Relaxed point defects in PbZn26Te27 (F-43m)

Each is one defect in a periodic cell, named by the atoms that it adds and removes. Nearby atoms may have rearranged, and its site needn't be the most stable one. Unless it was free, the lattice is the bulk crystal's, which may come from another functional.

Te in place of one Zn atom (PbTe28Zn25, charge +1, atomic moments summing to 0.6 μB), loosely relaxed in r2SCAN+rVV10:
54
Lattice="-9.1848 0 9.1848 0 9.1848 9.1848 -9.1848 9.1848 0" pbc="T T T"
Zn -3.067 3.08 0.016
Zn -6.137 3.175 2.991
Zn -6.142 9.134 3.223
Zn -0.289 3.387 3.306
Te -4.582 4.718 4.479
Te -10.768 10.64 4.545
Te -7.733 7.544 4.605
Zn -5.955 0.161 5.947
Zn -2.867 3.343 5.877
Zn -6.16 6.074 6.113
Zn -9.2 9.163 6.111
Zn -6.135 12.268 6.138
Zn -9.098 3.026 6.204
Te -13.308 10.723 7.247
Te -10.571 13.905 7.538
Te -10.661 7.562 7.621
Te -4.655 7.69 7.565
Te -7.686 10.719 7.612
Te -7.575 4.53 7.71
Zn -3.178 6.032 8.88
Zn -12.126 9.201 9.072
Zn -9.167 12.307 9.133
Zn -9.12 6.092 9.162
Zn -15.235 6.188 9.153
Zn -6.154 9.212 9.152
Te -15.112 11.443 9.446
Pb -9.292 17.961 9.527
Te -7.672 13.882 10.647
Te -10.788 4.704 10.693
Te -7.651 7.664 10.684
Te -13.8 7.823 10.659
Te -10.674 10.75 10.653
Te -4.641 10.742 10.682
Te -13.727 13.717 10.681
Te -11.357 16.291 11.043
Te -17.151 10.775 11.36
Zn -6.189 6.102 12.186
Zn -12.267 6.326 12.182
Zn -9.139 9.256 12.212
Zn -3.277 9.192 12.282
Zn -12.195 12.199 12.267
Zn -9.282 15.184 12.309
Te -7.605 10.793 13.719
Te -10.68 7.755 13.752
Te -13.777 10.731 13.804
Te -16.834 13.847 13.831
Te -13.848 16.729 13.78
Te -10.702 13.633 13.894
Zn -9.035 6.372 15.283
Zn -12.22 9.236 15.306
Zn -12.247 15.272 15.298
Te -16.541 16.994 16.712
Te -10.73 10.735 16.877
Te -13.769 13.762 16.852

Te in place of one Pb atom (Te28Zn26, charge +2), loosely relaxed in r2SCAN+rVV10:
54
Lattice="-9.1848 0 9.1848 0 9.1848 9.1848 -9.1848 9.1848 0" pbc="T T T"
Zn -3.102 3.101 0.116
Zn -6.146 3.149 3.038
Zn -0.11 3.119 3.125
Zn -9.189 6.075 3.14
Zn -3.076 6.139 3.067
Zn -6.055 9.087 3.125
Zn -3.198 0.128 3.183
Te -4.594 4.614 4.586
Te -7.68 7.652 4.603
Te -10.735 10.729 4.633
Zn -6.001 0.129 5.978
Zn -9.068 3.099 6.079
Zn -3.05 3.138 6.133
Zn -12.231 6.124 6.137
Zn -6.116 6.141 6.102
Zn -3.102 9.052 6.081
Zn -9.2 9.202 6.141
Zn -6.126 12.225 6.127
Te -10.723 7.651 7.646
Te -13.733 10.727 7.629
Te -7.667 10.729 7.65
Te -7.654 4.623 7.652
Te -4.622 7.644 7.678
Te -10.697 13.82 7.668
Zn -6.055 3.124 9.063
Zn -15.223 6.076 9.181
Zn -3.151 6.062 9.159
Zn -9.194 6.156 9.177
Zn -12.23 9.2 9.17
Zn -6.157 9.209 9.182
Zn -9.185 12.269 9.18
Te -9.119 18.226 9.243
Te -10.711 4.62 10.716
Te -13.761 7.648 10.69
Te -7.662 7.656 10.703
Te -10.716 10.728 10.697
Te -4.648 10.734 10.727
Te -13.811 13.723 10.738
Te -7.676 13.839 10.686
Te -16.694 10.866 10.851
Te -11.045 16.678 11.003
Zn -6.159 6.126 12.205
Zn -9.184 9.208 12.207
Zn -12.243 12.223 12.239
Te -10.687 7.646 13.745
Te -7.644 10.732 13.718
Te -16.81 13.725 13.741
Te -13.751 10.691 13.801
Te -10.733 13.709 13.826
Te -13.784 16.771 13.766
Zn -9.206 6.065 15.217
Te -16.544 16.681 16.51
Te -10.767 10.749 16.784
Te -13.725 13.709 16.821

Te in place of one Pb atom (Te28Zn26, charge +1, atomic moments summing to 0.6 μB), relaxed in r2SCAN+rVV10:
54
Lattice="-9.1848 0 9.1848 0 9.1848 9.1848 -9.1848 9.1848 0" pbc="T T T"
Zn -3.021 3.017 0.008
Te -8.777 8.651 0.395
Zn -6.164 3.177 3.01
Zn -0.124 3.107 3.101
Zn -6.041 9.159 3.145
Zn -3.234 0.143 3.151
Zn -9.233 6.075 3.16
Te -4.611 4.643 4.569
Te -7.689 7.673 4.588
Te -10.759 10.729 4.623
Zn -6.024 0.153 5.943
Zn -3.067 3.161 6.11
Zn -6.144 6.161 6.106
Zn -9.205 9.205 6.138
Zn -6.112 12.231 6.121
Zn -9.176 3.017 6.158
Zn -3.006 9.156 6.177
Te -7.673 4.609 7.631
Te -10.732 7.65 7.638
Te -13.742 10.736 7.608
Te -7.681 10.742 7.647
Te -10.717 13.853 7.648
Te -4.627 7.67 7.657
Zn -6.085 3.111 9.059
Zn -15.203 6.076 9.135
Zn -9.199 6.14 9.17
Zn -3.176 6.093 9.158
Zn -12.233 9.206 9.164
Zn -6.159 9.215 9.175
Zn -9.204 12.3 9.163
Te -10.733 4.607 10.696
Te -13.778 7.672 10.683
Te -7.675 7.66 10.692
Te -10.719 10.743 10.687
Te -4.657 10.769 10.699
Te -13.819 13.717 10.726
Te -7.697 13.872 10.667
Te -16.683 10.868 10.868
Te -11.066 16.678 11.019
Zn -6.175 6.116 12.193
Zn -12.256 6.158 12.225
Zn -9.189 9.215 12.209
Zn -12.249 12.231 12.252
Te -10.708 7.672 13.741
Te -7.665 10.773 13.706
Te -16.824 13.716 13.735
Te -13.804 16.775 13.748
Te -13.719 10.687 13.833
Te -10.729 13.701 13.837
Zn -9.208 6.095 15.192
Zn -12.246 15.298 15.307
Te -16.522 16.681 16.483
Te -13.712 13.699 16.826
Te -10.677 10.679 16.875

Zn in place of one Te atom (PbTe26Zn27, charge +2), loosely relaxed in r2SCAN+rVV10:
54
Lattice="-9.1848 0 9.1848 0 9.1848 9.1848 -9.1848 9.1848 0" pbc="T T T"
Zn -3.089 6.06 3.029
Zn -0.209 3.262 3.274
Zn -5.912 8.985 3.273
Te -4.616 4.549 4.564
Te -7.691 7.62 4.584
Te -10.729 10.654 4.585
Zn -3.076 3.069 6.104
Zn -6.15 6.06 6.096
Zn -0.081 6.127 6.105
Zn -3.103 9.022 6.075
Zn -9.181 9.177 6.154
Zn -6.14 12.227 6.159
Te -7.728 4.523 7.637
Te -10.733 7.625 7.63
Te -4.657 7.59 7.63
Te -13.785 10.653 7.633
Te -10.728 13.744 7.636
Te -7.668 10.704 7.653
Zn -5.902 3.269 8.968
Zn -3.063 6.131 9.109
Zn -3.14 12.219 9.125
Zn -9.203 6.121 9.162
Zn -12.215 9.179 9.177
Zn -6.149 9.166 9.162
Zn -9.196 12.243 9.172
Zn -6.145 15.27 9.162
Pb -18.068 9.653 9.459
Te -10.727 4.523 10.637
Te -13.785 7.625 10.672
Te -7.687 7.633 10.679
Te -10.718 10.702 10.694
Te -4.637 10.702 10.678
Te -13.766 13.778 10.749
Te -7.677 13.771 10.688
Te -10.759 16.798 10.724
Zn -16.119 11.184 11.445
Zn -6.154 6.172 12.212
Zn -9.204 9.17 12.212
Zn -3.129 9.19 12.204
Zn -12.206 12.226 12.225
Zn -6.16 12.248 12.202
Zn -9.204 15.271 12.222
Te -10.739 7.593 13.7
Te -7.686 10.702 13.724
Te -13.795 16.833 13.749
Te -13.73 10.722 13.82
Te -16.802 13.777 13.784
Te -10.742 13.78 13.76
Zn -6.162 9.185 15.227
Zn -9.24 12.216 15.225
Zn -12.274 15.317 15.274
Te -10.881 10.724 16.669
Te -13.79 13.78 16.808
Te -16.824 16.783 16.773

Zn in place of one Te atom (PbTe26Zn27, charge -2), loosely relaxed in r2SCAN+rVV10:
54
Lattice="-9.1848 0 9.1848 0 9.1848 9.1848 -9.1848 9.1848 0" pbc="T T T"
Zn -6.389 9.099 2.778
Zn -9.158 12.005 2.857
Te -4.618 4.589 4.567
Te -7.698 7.584 4.585
Te -10.774 10.689 4.576
Zn -3.063 3.078 6.096
Zn -6.168 6.103 6.115
Zn -9.23 9.166 6.073
Te -7.663 4.545 7.636
Te -10.741 7.607 7.621
Te -4.619 7.642 7.619
Te -13.776 10.7 7.584
Te -7.691 10.7 7.614
Te -10.734 13.801 7.627
Zn -12.289 9.167 9.132
Zn -9.216 6.062 9.152
Zn -3.062 6.177 9.209
Zn -6.148 9.177 9.152
Zn -15.506 12.008 9.199
Zn -9.214 12.264 9.151
Pb -17.481 10.136 10.052
Te -13.822 13.739 10.626
Te -10.728 4.542 10.704
Te -13.768 7.58 10.668
Te -7.69 7.622 10.679
Te -10.75 10.699 10.676
Te -4.619 10.697 10.691
Te -7.682 13.793 10.681
Te -10.718 16.848 10.691
Zn -15.925 11.514 11.624
Zn -12.25 6.097 12.206
Zn -6.161 6.062 12.204
Zn -9.215 9.176 12.224
Zn -12.323 12.237 12.216
Zn -6.16 12.257 12.201
Zn -9.299 15.299 12.236
Zn -12.27 18.301 12.21
Te -13.84 10.63 13.71
Te -7.671 10.699 13.749
Te -16.924 13.74 13.729
Te -13.818 16.778 13.732
Te -10.75 7.641 13.751
Te -10.757 13.694 13.771
Zn -15.333 12.239 15.228
Zn -9.151 6.181 15.306
Zn -12.239 9.254 15.316
Zn -9.257 12.192 15.344
Zn -12.287 15.268 15.266
Zn -15.331 18.309 15.285
Te -13.779 13.693 16.796
Te -16.854 16.852 16.838
Te -10.678 10.622 16.877
Zn -12.207 12.193 18.297
Zn -15.309 15.301 18.257

Zn in place of one Te atom (PbTe26Zn27, charge -4), loosely relaxed in r2SCAN+rVV10:
54
Lattice="-9.1848 0 9.1848 0 9.1848 9.1848 -9.1848 9.1848 0" pbc="T T T"
Zn -9.173 11.859 2.759
Te -4.62 4.637 4.563
Te -7.707 7.619 4.586
Te -10.824 10.692 4.599
Zn -3.062 3.114 6.113
Zn -6.186 6.162 6.138
Zn -9.257 9.17 6.072
Te -13.763 10.697 7.544
Te -7.644 4.545 7.639
Te -10.746 7.578 7.613
Te -4.589 7.654 7.639
Te -7.713 10.696 7.636
Te -10.732 13.864 7.626
Zn -12.285 9.17 9.105
Zn -9.223 12.305 9.138
Zn -9.218 6.035 9.153
Zn -6.144 9.159 9.151
Zn -15.61 11.858 9.194
Zn -12.278 15.259 9.273
Pb -17.392 10.036 10.158
Te -10.724 10.696 10.65
Te -13.879 13.629 10.602
Te -10.731 4.547 10.724
Te -13.771 7.62 10.661
Te -7.683 7.599 10.688
Te -4.634 10.712 10.701
Te -7.688 13.851 10.672
Te -10.774 16.872 10.671
Zn -15.813 11.797 11.736
Zn -15.528 9.273 12.02
Zn -12.228 6.161 12.188
Zn -9.219 9.16 12.226
Zn -12.328 12.207 12.208
Zn -6.172 12.306 12.196
Zn -15.367 15.103 12.181
Zn -9.325 15.37 12.233
Zn -12.295 18.287 12.226
Te -13.816 10.641 13.731
Te -7.664 10.711 13.736
Te -16.94 13.628 13.669
Te -10.745 13.691 13.747
Te -13.85 16.729 13.702
Te -10.719 7.646 13.782
Zn -15.338 12.208 15.219
Zn -12.296 15.241 15.248
Zn -12.214 9.302 15.33
Zn -18.263 15.258 15.27
Zn -15.322 18.29 15.259
Zn -9.257 12.201 15.362
Te -13.797 13.69 16.802
Te -16.867 16.869 16.781
Te -10.628 10.629 16.927
Zn -15.307 15.369 18.227
Zn -12.191 12.201 18.296

Zn in place of one Te atom (PbTe26Zn27, charge +1, atomic moments summing to 0.5 μB), loosely relaxed in r2SCAN+rVV10:
54
Lattice="-9.1848 0 9.1848 0 9.1848 9.1848 -9.1848 9.1848 0" pbc="T T T"
Zn -3.089 6.091 3.036
Zn -6.122 9.123 3.062
Te -10.682 10.71 4.535
Te -4.61 4.561 4.57
Te -7.676 7.62 4.585
Zn -3.072 3.068 6.106
Zn -6.146 6.091 6.093
Zn -0.058 6.117 6.103
Zn -3.089 9.067 6.093
Zn -9.186 9.18 6.113
Zn -6.107 12.196 6.116
Te -7.736 4.568 7.613
Te -4.638 7.596 7.639
Te -10.749 7.656 7.616
Te -7.667 10.702 7.64
Te -10.724 13.748 7.642
Te -13.832 10.711 7.682
Zn -6.093 3.238 9.112
Zn -9.223 6.14 9.146
Zn -3.063 6.126 9.132
Zn -3.092 12.188 9.126
Zn -12.254 9.18 9.177
Zn -6.15 9.164 9.159
Zn -9.187 12.241 9.177
Pb -17.957 9.554 9.565
Te -10.75 4.567 10.634
Te -13.784 7.622 10.687
Te -7.681 7.628 10.684
Te -10.728 10.703 10.695
Te -4.63 10.699 10.682
Te -7.671 13.787 10.688
Te -13.762 13.777 10.75
Te -10.768 16.779 10.761
Zn -16.252 11.203 11.31
Zn -6.136 6.163 12.228
Zn -9.204 9.17 12.214
Zn -3.114 9.201 12.225
Zn -6.155 12.256 12.203
Zn -9.249 3.231 12.271
Zn -12.248 12.197 12.257
Zn -9.208 15.269 12.268
Te -10.728 7.6 13.723
Te -7.68 10.703 13.734
Te -13.752 10.65 13.796
Te -10.745 13.74 13.778
Te -16.798 13.776 13.786
Te -13.784 16.847 13.767
Zn -6.144 9.2 15.255
Zn -9.245 12.188 15.273
Zn -12.27 15.3 15.281
Te -10.8 10.658 16.753
Te -13.767 13.735 16.803
Te -16.789 16.758 16.763
Zn -15.277 15.265 18.335

Zn in place of one Te atom (PbTe26Zn27, charge -1, atomic moments summing to 0.5 μB), loosely relaxed in r2SCAN+rVV10:
54
Lattice="-9.1848 0 9.1848 0 9.1848 9.1848 -9.1848 9.1848 0" pbc="T T T"
Zn -6.354 9.07 2.828
Zn -3.071 6.091 3.036
Te -10.727 10.707 4.538
Te -4.614 4.564 4.562
Te -7.693 7.571 4.596
Zn -3.07 3.07 6.1
Zn -6.143 6.09 6.108
Zn -9.216 9.166 6.075
Te -7.707 4.562 7.613
Te -10.758 7.633 7.608
Te -4.618 7.63 7.62
Te -13.822 10.713 7.632
Te -7.686 10.693 7.615
Te -10.732 13.777 7.634
Zn -9.225 6.104 9.141
Zn -12.292 9.168 9.145
Zn -6.319 2.983 9.197
Zn -3.04 6.184 9.181
Zn -6.15 9.166 9.151
Zn -9.206 12.244 9.16
Pb -17.509 9.959 10.008
Te -10.748 4.559 10.658
Te -13.766 7.574 10.673
Te -7.689 7.621 10.681
Te -10.75 10.692 10.678
Te -4.623 10.696 10.682
Te -13.814 13.748 10.659
Te -7.685 13.789 10.678
Te -10.71 16.847 10.717
Zn -15.946 11.468 11.61
Zn -9.162 2.985 12.048
Zn -6.15 6.1 12.218
Zn -3.09 9.146 12.209
Zn -9.215 9.169 12.22
Zn -12.31 12.21 12.226
Zn -6.168 12.25 12.195
Zn -9.281 15.281 12.248
Te -10.745 7.63 13.749
Te -13.834 10.612 13.715
Te -7.68 10.698 13.744
Te -16.892 13.752 13.741
Te -13.806 16.81 13.741
Te -10.77 13.699 13.768
Zn -15.322 12.212 15.239
Zn -9.186 6.184 15.327
Zn -6.151 9.147 15.275
Zn -12.239 9.236 15.313
Zn -9.279 12.178 15.321
Zn -12.288 15.275 15.265
Te -13.781 13.695 16.784
Te -16.825 16.841 16.838
Te -10.683 10.608 16.867
Zn -12.227 12.174 18.274
Zn -15.295 15.279 18.273

Zn in place of one Te atom (PbTe26Zn27, charge -3, atomic moments summing to 0.5 μB), loosely relaxed in r2SCAN+rVV10:
54
Lattice="-9.1848 0 9.1848 0 9.1848 9.1848 -9.1848 9.1848 0" pbc="T T T"
Zn -9.177 11.934 2.796
Te -4.62 4.614 4.562
Te -7.702 7.613 4.572
Te -10.805 10.689 4.582
Zn -3.066 3.091 6.101
Zn -6.186 6.14 6.114
Zn -9.247 9.166 6.062
Te -7.656 4.554 7.632
Te -10.747 7.594 7.613
Te -4.604 7.637 7.633
Te -13.774 10.694 7.558
Te -7.701 10.694 7.619
Te -10.736 13.824 7.623
Zn -12.294 9.167 9.117
Zn -9.221 12.28 9.14
Zn -9.221 6.049 9.151
Zn -6.148 9.163 9.151
Zn -15.569 11.931 9.184
Zn -12.269 15.295 9.248
Pb -17.402 10.106 10.145
Te -13.858 13.673 10.62
Te -10.738 4.552 10.711
Te -13.781 7.613 10.665
Te -7.688 7.604 10.682
Te -10.74 10.695 10.665
Te -4.627 10.702 10.693
Te -7.689 13.819 10.673
Te -10.752 16.851 10.675
Zn -15.847 11.717 11.702
Zn -15.536 9.228 12.005
Zn -12.249 6.139 12.187
Zn -9.216 9.163 12.224
Zn -12.332 12.217 12.22
Zn -6.167 12.281 12.197
Zn -15.354 15.184 12.196
Zn -9.317 15.338 12.233
Zn -12.283 18.288 12.213
Te -13.802 10.616 13.746
Te -7.671 10.704 13.742
Te -16.928 13.675 13.693
Te -13.834 16.753 13.714
Te -10.731 7.636 13.767
Te -10.752 13.691 13.761
Zn -15.329 12.217 15.215
Zn -12.203 9.269 15.348
Zn -18.293 15.303 15.284
Zn -12.297 15.255 15.254
Zn -15.329 18.292 15.266
Zn -9.259 12.195 15.357
Te -13.79 13.69 16.798
Te -16.864 16.856 16.803
Te -10.632 10.622 16.923
Zn -15.31 15.338 18.239
Zn -12.197 12.194 18.293

Pb in place of one Te atom (Pb2Te26Zn26, charge -2), loosely relaxed in r2SCAN+rVV10:
54
Lattice="-9.1848 0 9.1848 0 9.1848 9.1848 -9.1848 9.1848 0" pbc="T T T"
Zn -9.174 11.992 2.856
Zn -6.09 3.208 3.091
Zn -3.128 0.135 3.235
Zn -9.169 6.134 3.225
Te -4.543 4.707 4.639
Te -7.626 7.696 4.643
Te -10.72 10.786 4.701
Zn -5.941 0.138 6.052
Zn -9.196 9.196 6.143
Zn -9.116 3.14 6.168
Zn -2.988 3.211 6.188
Zn -6.119 6.226 6.178
Te -13.653 10.782 7.643
Te -7.582 4.639 7.671
Te -10.698 7.621 7.662
Te -4.529 7.72 7.705
Te -7.651 10.751 7.672
Te -10.647 13.919 7.718
Pb -0.354 8.537 8.825
Zn -12.197 3.142 9.246
Zn -15.138 6.132 9.192
Zn -9.162 6.103 9.205
Zn -12.215 9.19 9.172
Zn -6.099 9.245 9.209
Zn -15.498 11.987 9.18
Zn -9.158 12.317 9.211
Zn -12.364 15.274 9.323
Pb -17.14 10.443 10.401
Te -13.715 7.69 10.739
Te -7.628 7.671 10.733
Te -10.691 10.748 10.719
Te -13.913 13.623 10.663
Te -7.632 13.892 10.73
Te -10.699 4.643 10.783
Te -4.583 10.786 10.768
Te -11.063 16.619 11.164
Zn -15.516 9.311 12.024
Zn -12.318 12.245 12.247
Zn -15.315 15.229 12.237
Zn -12.187 6.225 12.256
Zn -9.15 9.238 12.266
Te -16.891 13.628 13.641
Te -13.864 10.652 13.685
Te -10.661 7.722 13.84
Te -7.595 10.783 13.783
Te -10.717 13.694 13.808
Te -13.784 16.801 13.766
Zn -15.304 12.245 15.229
Zn -18.226 15.282 15.194
Zn -12.276 9.342 15.275
Zn -12.247 15.287 15.304
Te -16.386 16.627 16.493
Te -10.806 10.894 16.745
Te -13.742 13.692 16.829

Pb in place of one Te atom (Pb2Te26Zn26, charge -1, atomic moments summing to 0.6 μB), loosely relaxed in r2SCAN+rVV10:
54
Lattice="-9.1848 0 9.1848 0 9.1848 9.1848 -9.1848 9.1848 0" pbc="T T T"
Zn -6.274 9.2 2.933
Zn -6.102 3.183 3.074
Zn -3.127 0.141 3.21
Zn -9.173 6.109 3.202
Te -4.541 4.659 4.635
Te -10.662 10.795 4.621
Te -7.638 7.643 4.668
Zn -5.965 0.138 6.058
Zn -9.131 3.127 6.129
Zn -12.239 6.111 6.126
Zn -9.186 9.205 6.136
Zn -6.082 6.192 6.176
Zn -12.173 12.351 6.183
Te -10.721 7.665 7.648
Te -7.637 4.655 7.657
Te -4.535 7.7 7.711
Te -7.651 10.75 7.669
Te -13.737 10.802 7.698
Te -10.656 13.885 7.709
Pb -0.426 8.526 8.75
Zn -12.226 3.129 9.224
Zn -15.154 6.114 9.195
Zn -9.185 6.165 9.185
Zn -12.234 9.206 9.18
Zn -6.104 9.244 9.207
Zn -9.157 12.314 9.212
Zn -6.35 2.992 9.252
Zn -12.334 15.272 9.298
Pb -17.079 10.327 10.457
Te -10.698 4.642 10.732
Te -13.702 7.653 10.739
Te -7.631 7.678 10.728
Te -10.697 10.747 10.717
Te -13.886 13.665 10.712
Te -7.633 13.88 10.725
Te -4.585 10.782 10.754
Te -11.048 16.626 11.15
Zn -9.089 2.992 12.037
Zn -12.186 6.19 12.281
Zn -9.154 9.238 12.257
Zn -12.304 12.221 12.265
Zn -15.295 15.298 12.253
Te -13.853 10.633 13.695
Te -16.83 13.674 13.675
Te -10.654 7.702 13.828
Te -7.604 10.775 13.776
Te -10.731 13.708 13.803
Te -13.761 16.839 13.787
Zn -15.281 12.22 15.247
Zn -18.254 15.28 15.221
Zn -12.278 9.283 15.271
Te -16.397 16.625 16.506
Te -10.841 10.91 16.702
Te -13.745 13.709 16.821

Pb in place of one Zn atom (Pb2Te27Zn25, charge +2), loosely relaxed in r2SCAN+rVV10:
54
Lattice="-9.1848 0 9.1848 0 9.1848 9.1848 -9.1848 9.1848 0" pbc="T T T"
Zn -3.073 3.069 0.02
Zn -0.084 3.114 3.098
Zn -6.074 9.136 3.1
Te -4.606 4.603 4.536
Te -7.711 7.664 4.55
Te -10.722 10.669 4.554
Zn -3.044 3.085 5.995
Zn -6.131 6.156 6.009
Zn -6.158 0.076 6.101
Zn -9.202 9.197 6.136
Zn -12.241 6.101 6.176
Te -7.722 4.691 7.547
Te -4.661 7.715 7.546
Te -13.662 10.657 7.543
Te -10.675 13.745 7.539
Te -7.67 10.727 7.627
Te -10.715 7.651 7.656
Zn -3.082 6.139 8.812
Zn -15.253 6.087 9.196
Zn -9.21 6.152 9.197
Zn -12.218 9.172 9.191
Zn -6.161 9.217 9.166
Zn -9.181 12.265 9.161
Pb -15.047 12.493 9.357
Pb -9.314 18.062 9.378
Te -10.72 4.596 10.693
Te -13.775 7.657 10.696
Te -7.655 7.658 10.691
Te -10.72 10.742 10.684
Te -4.613 10.702 10.692
Te -7.679 13.797 10.689
Te -16.818 10.747 10.882
Te -13.331 14.241 11.039
Te -11.18 16.384 11.023
Zn -12.246 6.137 12.216
Zn -9.2 9.2 12.199
Zn -6.133 12.278 12.19
Zn -6.186 6.264 12.339
Zn -3.234 9.223 12.347
Zn -12.137 12.218 12.329
Zn -9.177 15.169 12.36
Te -10.71 7.659 13.726
Te -13.781 10.739 13.748
Te -7.642 10.708 13.715
Te -16.811 13.744 13.732
Te -10.667 13.684 13.939
Te -13.817 16.847 13.911
Zn -9.175 6.116 15.184
Zn -12.249 9.188 15.215
Zn -9.106 12.143 15.322
Zn -15.308 12.251 15.307
Te -16.716 16.721 16.707
Te -10.784 10.74 16.776
Te -13.768 13.732 16.845

Pb in place of one Zn atom (Pb2Te27Zn25, charge +1, atomic moments summing to 0.7 μB), loosely relaxed in r2SCAN+rVV10:
54
Lattice="-9.1848 0 9.1848 0 9.1848 9.1848 -9.1848 9.1848 0" pbc="T T T"
Zn -3.083 3.085 0.026
Zn -6.14 3.121 3.037
Zn -3.183 0.071 3.141
Zn -0.133 3.141 3.147
Zn -9.177 6.044 3.139
Zn -6.091 9.117 3.139
Te -4.599 4.621 4.571
Te -7.682 7.637 4.605
Te -10.732 10.698 4.602
Zn -3.009 3.134 6.041
Zn -6.102 6.166 6.085
Zn -9.199 9.197 6.138
Zn -6.128 12.239 6.119
Te -13.559 10.562 7.428
Te -7.77 4.739 7.539
Te -10.71 7.624 7.639
Te -4.612 7.686 7.636
Te -7.667 10.721 7.648
Te -10.703 13.804 7.625
Zn -3.07 6.159 9.068
Zn -15.236 6.087 9.164
Zn -9.227 6.157 9.212
Zn -12.189 9.153 9.171
Zn -6.148 9.21 9.188
Pb -15.163 12.284 9.229
Zn -9.188 12.272 9.168
Pb -9.207 18.095 9.211
Te -10.745 4.614 10.715
Te -13.787 7.675 10.688
Te -7.675 7.664 10.706
Te -10.724 10.732 10.689
Te -4.622 10.733 10.712
Te -7.663 13.813 10.683
Te -16.905 10.721 11.035
Te -13.554 14.029 10.951
Te -11.02 16.602 11.017
Zn -12.268 6.166 12.233
Zn -9.202 9.212 12.221
Zn -6.204 6.193 12.295
Zn -12.197 12.211 12.298
Te -7.653 10.731 13.734
Te -10.716 7.667 13.759
Te -13.777 10.704 13.777
Te -16.84 13.738 13.756
Te -10.691 13.708 13.847
Te -13.782 16.805 13.787
Zn -9.188 6.104 15.219
Zn -6.075 9.227 15.161
Zn -12.254 9.183 15.278
Zn -9.151 12.213 15.297
Zn -12.245 15.288 15.31
Te -16.563 16.648 16.548
Te -10.809 10.809 16.76
Te -13.753 13.728 16.826
